Relaxed crystal structures

Sc2Ag3Ge3 (P4/mmm), relaxed in r2SCAN:
{"group": "P4/mmm", "cell": {"a": 3.092, "c": 15.115}, "sites": [["Sc", "2g", 0, 0, 0.3731], ["Ag", "1c", 0.5, 0.5, 0], ["Ag", "2g", 0, 0, 0.1234], ["Ge", "1d", 0.5, 0.5, 0.5], ["Ge", "2h", 0.5, 0.5, 0.2458]]}

Sc2Ag3Ge3 (Pmmn), relaxed in r2SCAN:
{"group": "Pmmn", "origin": 1, "cell": {"a": 4.043, "b": 3.813, "c": 18.999}, "sites": [["Ge", "2b", 0, 0.5, 0.0022], ["Sc", "2a", 0, 0, 0.8854], ["Ge", "2a", 0, 0, 0.1484], ["Ge", "2b", 0, 0.5, 0.2459], ["Sc", "2b", 0, 0.5, 0.74], ["Ag", "2a", 0, 0, 0.3835], ["Ag", "2a", 0, 0, 0.614], ["Ag", "2b", 0, 0.5, 0.502]]}

Sc2Ag3Ge3 (Amm2), relaxed in r2SCAN:
{"group": "Amm2", "cell": {"a": 4.104, "b": 11.809, "c": 6.711}, "sites": [["Sc", "4e", 0.5, 0.2892, 0.7075], ["Ag", "2a", 0, 0, 0.2522], ["Ag", "4d", 0, 0.1201, 0.8646], ["Ge", "4d", 0, 0.3292, -0.0105], ["Ge", "2b", 0.5, 0, -0.0138]]}

Sc2Ag3Ge3 (Pmmn), relaxed in r2SCAN:
{"group": "Pmmn", "origin": 1, "cell": {"a": 4.022, "b": 3.831, "c": 94.599}, "sites": [["Sc", "2a", 0, 0, 0.7164], ["Sc", "2a", 0, 0, 0.8468], ["Sc", "2a", 0, 0, 0.9771], ["Sc", "2a", 0, 0, 0.1074], ["Sc", "2a", 0, 0, 0.2376], ["Ge", "2a", 0, 0, 0.7689], ["Ge", "2a", 0, 0, 0.8992], ["Ge", "2a", 0, 0, 0.0295], ["Ge", "2a", 0, 0, 0.1598], ["Ge", "2a", 0, 0, 0.2904], ["Ge", "2b", 0, 0.5, 0.7398], ["Ge", "2b", 0, 0.5, 0.8702], ["Ge", "2b", 0, 0.5, 0.0005], ["Ge", "2b", 0, 0.5, 0.1308], ["Ge", "2b", 0, 0.5, 0.2612], ["Ge", "2b", 0, 0.5, 0.7875], ["Ge", "2b", 0, 0.5, 0.9179], ["Ge", "2b", 0, 0.5, 0.0482], ["Ge", "2b", 0, 0.5, 0.1785], ["Ge", "2b", 0, 0.5, 0.3099], ["Sc", "2b", 0, 0.5, 0.687], ["Sc", "2b", 0, 0.5, 0.8168], ["Sc", "2b", 0, 0.5, 0.9471], ["Sc", "2b", 0, 0.5, 0.0774], ["Sc", "2b", 0, 0.5, 0.2077], ["Ag", "2a", 0, 0, 0.3379], ["Ag", "2b", 0, 0.5, 0.3615], ["Ag", "2a", 0, 0, 0.3844], ["Ag", "2b", 0, 0.5, 0.4076], ["Ag", "2a", 0, 0, 0.4307], ["Ag", "2b", 0, 0.5, 0.4538], ["Ag", "2a", 0, 0, 0.4769], ["Ag", "2b", 0, 0.5, 0.5], ["Ag", "2a", 0, 0, 0.5231], ["Ag", "2b", 0, 0.5, 0.5462], ["Ag", "2a", 0, 0, 0.5694], ["Ag", "2b", 0, 0.5, 0.5925], ["Ag", "2a", 0, 0, 0.6156], ["Ag", "2b", 0, 0.5, 0.6389], ["Ag", "2a", 0, 0, 0.6616]]}

Sc2Ag3Ge3 (Amm2), relaxed in r2SCAN:
{"group": "Amm2", "cell": {"a": 4.042, "b": 3.836, "c": 37.783}, "sites": [["Sc", "2a", 0, 0, 0.5], ["Ge", "2b", 0.5, 0, 0.006], ["Ge", "2b", 0.5, 0, 0.5583], ["Sc", "2a", 0, 0, 0.0694], ["Sc", "2b", 0.5, 0, 0.6315], ["Ge", "2a", 0, 0, 0.1429], ["Ge", "2a", 0, 0, 0.6893], ["Sc", "2b", 0.5, 0, 0.207], ["Ge", "2a", 0, 0, 0.2629], ["Ge", "2b", 0.5, 0, 0.7656], ["Ag", "2b", 0.5, 0, 0.3249], ["Ag", "2a", 0, 0, 0.8198], ["Ag", "2a", 0, 0, 0.3806], ["Ag", "2b", 0.5, 0, 0.8806], ["Ag", "2b", 0.5, 0, 0.4407], ["Ag", "2a", 0, 0, 0.9361]]}

Sc2Ag3Ge3 (Pm), relaxed in r2SCAN:
{"group": "Pm", "cell": {"a": 6.869, "b": 4.023, "c": 54.546, "beta": 89.7}, "sites": [["Ge", "1b", 0, 0.5, 0], ["Ag", "1a", 0.2848, 0, 0.0013], ["Ag", "1b", 0.5995, 0.5, 0.0101], ["Ag", "1a", 0.8909, 0, 0.0285], ["Ag", "1a", 0.507, 0, 0.0483], ["Ag", "1b", 0.2197, 0.5, 0.0386], ["Ag", "1b", 0.7998, 0.5, 0.0629], ["Ag", "1a", 0.103, 0, 0.0734], ["Ag", "1b", 0.4103, 0.5, 0.0833], ["Ge", "1b", 0.7942, 0.5, 0.1106], ["Ge", "1a", 0.2869, 0, 0.116], ["Ge", "1a", 0.632, 0, 0.1278], ["Ge", "1b", 0.1163, 0.5, 0.1315], ["Ge", "1a", 0.6335, 0, 0.173], ["Ge", "1b", 0.1183, 0.5, 0.1777], ["Ge", "1b", 0.4652, 0.5, 0.1888], ["Ge", "1a", -0.046, 0, 0.193], ["Ge", "1b", 0.5488, 0.5, 0.2327], ["Ag", "1a", 0.8118, 0, 0.2364], ["Ag", "1b", 0.1483, 0.5, 0.2424], ["Ag", "1a", 0.4311, 0, 0.2609], ["Ge", "1a", 0.0486, 0, 0.2736], ["Sc", "1b", 0.757, 0.5, 0.2788], ["Sc", "1b", 0.2569, 0.5, 0.2985], ["Ge", "1a", 0.5478, 0, 0.3074], ["Ag", "1a", 0.9151, 0, 0.318], ["Ge", "1b", 0.048, 0.5, 0.3449], ["Ag", "1a", 0.3024, 0, 0.3444], ["Sc", "1b", 0.6298, 0.5, 0.3441], ["Ag", "1a", 0.9185, 0, 0.3726], ["Ge", "1a", 0.5445, 0, 0.3811], ["Sc", "1b", 0.2533, 0.5, 0.3902], ["Sc", "1b", 0.7515, 0.5, 0.4085], ["Ge", "1a", 0.0429, 0, 0.4177], ["Ag", "1a", 0.4159, 0, 0.4263], ["Ge", "1b", 0.5413, 0.5, 0.4541], ["Ag", "1a", 0.7953, 0, 0.4541], ["Sc", "1b", 0.125, 0.5, 0.4541], ["Ag", "1a", 0.4132, 0, 0.482], ["Ge", "1a", 0.0394, 0, 0.4906], ["Sc", "1b", 0.7471, 0.5, 0.4997], ["Sc", "1b", 0.2464, 0.5, 0.518], ["Ge", "1a", 0.5379, 0, 0.5271], ["Ag", "1a", 0.9108, 0, 0.5358], ["Ge", "1b", 0.0365, 0.5, 0.5636], ["Ag", "1a", 0.2905, 0, 0.5636], ["Sc", "1b", 0.6202, 0.5, 0.5636], ["Ag", "1a", 0.9085, 0, 0.5914], ["Ge", "1a", 0.5347, 0, 0.6001], ["Sc", "1b", 0.2425, 0.5, 0.6092], ["Sc", "1b", 0.7417, 0.5, 0.6275], ["Ge", "1a", 0.0332, 0, 0.6366], ["Ag", "1a", 0.4061, 0, 0.6453], ["Ge", "1b", 0.5319, 0.5, 0.6731], ["Ag", "1a", 0.7859, 0, 0.6731], ["Sc", "1b", 0.1155, 0.5, 0.6731], ["Ag", "1a", 0.4038, 0, 0.7009], ["Ge", "1a", 0.0301, 0, 0.7096], ["Sc", "1b", 0.7379, 0.5, 0.7187], ["Sc", "1b", 0.2371, 0.5, 0.737], ["Ge", "1a", 0.5286, 0, 0.7461], ["Ag", "1a", 0.9016, 0, 0.7548], ["Ge", "1b", 0.0274, 0.5, 0.7826], ["Ag", "1a", 0.2813, 0, 0.7826], ["Sc", "1b", 0.611, 0.5, 0.7826], ["Ag", "1a", 0.8995, 0, 0.8104], ["Ge", "1a", 0.5259, 0, 0.819], ["Sc", "1b", 0.2337, 0.5, 0.8282], ["Sc", "1b", 0.7332, 0.5, 0.8466], ["Ge", "1a", 0.0244, 0, 0.8556], ["Ag", "1a", 0.3979, 0, 0.8642], ["Ge", "1b", 0.5244, 0.5, 0.892], ["Ag", "1a", 0.7786, 0, 0.8923], ["Sc", "1b", 0.1074, 0.5, 0.8924], ["Ag", "1a", 0.3956, 0, 0.9194], ["Ge", "1a", 0.025, 0, 0.9286], ["Sc", "1b", 0.7286, 0.5, 0.9386], ["Sc", "1b", 0.2412, 0.5, 0.9569], ["Ge", "1a", 0.5234, 0, 0.9647], ["Ag", "1a", 0.8958, 0, 0.9734]]}

Sc2Ag3Ge3 (Amm2), relaxed in r2SCAN:
{"group": "Amm2", "cell": {"a": 3.991, "b": 3.955, "c": 36.991}, "sites": [["Ge", "2b", 0.5, 0, 0], ["Sc", "2a", 0, 0, 0.5111], ["Sc", "2b", 0.5, 0, 0.074], ["Ge", "2a", 0, 0, 0.586], ["Ag", "2a", 0, 0, 0.1383], ["Ag", "2b", 0.5, 0, 0.6381], ["Ge", "2b", 0.5, 0, 0.19], ["Sc", "2a", 0, 0, 0.7042], ["Ge", "2a", 0, 0, 0.264], ["Ge", "2b", 0.5, 0, 0.7636], ["Sc", "2b", 0.5, 0, 0.3223], ["Ge", "2a", 0, 0, 0.8354], ["Ag", "2a", 0, 0, 0.3884], ["Ag", "2b", 0.5, 0, 0.8885], ["Ag", "2b", 0.5, 0, 0.4467], ["Ag", "2a", 0, 0, 0.9469]]}

Sc2Ag3Ge3 (Amm2), relaxed in r2SCAN:
{"group": "Amm2", "cell": {"a": 4.01, "b": 3.849, "c": 188.795}, "sites": [["Ge", "2b", 0.5, 0, 0], ["Sc", "2a", 0, 0, 0.5021], ["Sc", "2b", 0.5, 0, 0.0144], ["Ge", "2a", 0, 0, 0.5169], ["Ge", "2a", 0, 0, 0.0262], ["Sc", "2b", 0.5, 0, 0.5294], ["Ge", "2b", 0.5, 0, 0.0412], ["Ge", "2a", 0, 0, 0.5407], ["Sc", "2a", 0, 0, 0.0524], ["Ge", "2b", 0.5, 0, 0.5557], ["Ge", "2b", 0.5, 0, 0.0651], ["Sc", "2a", 0, 0, 0.5674], ["Sc", "2b", 0.5, 0, 0.0797], ["Ge", "2a", 0, 0, 0.5821], ["Ge", "2a", 0, 0, 0.0914], ["Sc", "2b", 0.5, 0, 0.5947], ["Ge", "2b", 0.5, 0, 0.1065], ["Ge", "2a", 0, 0, 0.606], ["Sc", "2a", 0, 0, 0.1177], ["Ge", "2b", 0.5, 0, 0.621], ["Ge", "2b", 0.5, 0, 0.1304], ["Sc", "2a", 0, 0, 0.6327], ["Sc", "2b", 0.5, 0, 0.145], ["Ge", "2a", 0, 0, 0.6474], ["Ge", "2a", 0, 0, 0.1567], ["Sc", "2b", 0.5, 0, 0.66], ["Ge", "2b", 0.5, 0, 0.1717], ["Ge", "2a", 0, 0, 0.6713], ["Sc", "2a", 0, 0, 0.183], ["Ge", "2b", 0.5, 0, 0.6865], ["Ge", "2b", 0.5, 0, 0.1955], ["Sc", "2a", 0, 0, 0.699], ["Ge", "2a", 0, 0, 0.2107], ["Ge", "2b", 0.5, 0, 0.7103], ["Sc", "2b", 0.5, 0, 0.222], ["Ge", "2a", 0, 0, 0.7253], ["Ge", "2a", 0, 0, 0.2346], ["Sc", "2b", 0.5, 0, 0.737], ["Sc", "2a", 0, 0, 0.2493], ["Ge", "2b", 0.5, 0, 0.7516], ["Ge", "2b", 0.5, 0, 0.261], ["Sc", "2a", 0, 0, 0.7643], ["Ge", "2a", 0, 0, 0.276], ["Ge", "2b", 0.5, 0, 0.7755], ["Sc", "2b", 0.5, 0, 0.2872], ["Ge", "2a", 0, 0, 0.7905], ["Ge", "2a", 0, 0, 0.2998], ["Sc", "2b", 0.5, 0, 0.8023], ["Sc", "2a", 0, 0, 0.3146], ["Ge", "2b", 0.5, 0, 0.8167], ["Ag", "2b", 0.5, 0, 0.3274], ["Ag", "2a", 0, 0, 0.8274], ["Ag", "2a", 0, 0, 0.339], ["Ag", "2b", 0.5, 0, 0.8391], ["Ag", "2b", 0.5, 0, 0.3506], ["Ag", "2a", 0, 0, 0.8506], ["Ag", "2a", 0, 0, 0.3621], ["Ag", "2b", 0.5, 0, 0.8622], ["Ag", "2b", 0.5, 0, 0.3737], ["Ag", "2a", 0, 0, 0.8737], ["Ag", "2a", 0, 0, 0.3852], ["Ag", "2b", 0.5, 0, 0.8853], ["Ag", "2b", 0.5, 0, 0.3968], ["Ag", "2a", 0, 0, 0.8968], ["Ag", "2a", 0, 0, 0.4083], ["Ag", "2b", 0.5, 0, 0.9083], ["Ag", "2b", 0.5, 0, 0.4199], ["Ag", "2a", 0, 0, 0.9199], ["Ag", "2a", 0, 0, 0.4315], ["Ag", "2b", 0.5, 0, 0.9314], ["Ag", "2b", 0.5, 0, 0.443], ["Ag", "2a", 0, 0, 0.943], ["Ag", "2a", 0, 0, 0.4546], ["Ag", "2b", 0.5, 0, 0.9545], ["Ag", "2b", 0.5, 0, 0.4661], ["Ag", "2a", 0, 0, 0.9661], ["Ag", "2a", 0, 0, 0.4777], ["Ag", "2b", 0.5, 0, 0.9776], ["Ag", "2b", 0.5, 0, 0.4892], ["Ag", "2a", 0, 0, 0.9893]]}

Sc11Ag15Ge21 (Pmm2), no spin, relaxed in r2SCAN:
{"group": "Pmm2", "cell": {"a": 4.001, "b": 33.064, "c": 6.867}, "sites": [["Ge", "2g", 0, 0.037, 0.634], ["Ge", "2h", 0.5, 0.0385, 0.1223], ["Ge", "2h", 0.5, 0.0624, 0.4641], ["Ge", "2g", 0, 0.0668, 0.9634], ["Ge", "2h", 0.5, 0.1342, 0.5562], ["Ag", "2g", 0, 0.1389, 0.8243], ["Ag", "2h", 0.5, 0.1487, 0.1563], ["Ag", "2g", 0, 0.1808, 0.4429], ["Ge", "2g", 0, 0.2012, 0.0598], ["Sc", "2h", 0.5, 0.2097, 0.7683], ["Sc", "2h", 0.5, 0.2423, 0.2697], ["Ge", "2g", 0, 0.2574, 0.5613], ["Ag", "2g", 0, 0.2746, 0.9292], ["Ge", "2h", 0.5, 0.3192, 0.0627], ["Ag", "2g", 0, 0.3184, 0.3175], ["Sc", "2h", 0.5, 0.318, 0.645], ["Ag", "2g", 0, 0.3651, 0.9338], ["Ge", "2g", 0, 0.3792, 0.5601], ["Sc", "2h", 0.5, 0.3941, 0.2689], ["Sc", "2h", 0.5, 0.4246, 0.7677], ["Ge", "2g", 0, 0.4397, 0.06], ["Ag", "2g", 0, 0.4538, 0.4335], ["Ge", "1d", 0.5, 0.5, 0.5601], ["Ag", "1b", 0, 0.5, 0.8147], ["Sc", "1d", 0.5, 0.5, 0.1443]]}

Sc2Ag3Ge3 (Imma), relaxed in r2SCAN:
{"group": "Imma", "cell": {"a": 3.855, "b": 4.008, "c": 75.567}, "sites": [["Sc", "4e", 0, 0.25, 0.104], ["Sc", "4e", 0, 0.25, 0.27], ["Sc", "4e", 0, 0.25, 0.6349], ["Sc", "4e", 0, 0.25, 0.8276], ["Ag", "4e", 0, 0.25, 0.0433], ["Ag", "4e", 0, 0.25, 0.4277], ["Ag", "4e", 0, 0.25, 0.4855], ["Ag", "4e", 0, 0.25, 0.5432], ["Ag", "4e", 0, 0.25, 0.9279], ["Ag", "4e", 0, 0.25, 0.9856], ["Ge", "4e", 0, 0.25, 0.1412], ["Ge", "4e", 0, 0.25, 0.2007], ["Ge", "4e", 0, 0.25, 0.3356], ["Ge", "4e", 0, 0.25, 0.599], ["Ge", "4e", 0, 0.25, 0.7019], ["Ge", "4e", 0, 0.25, 0.7611]]}
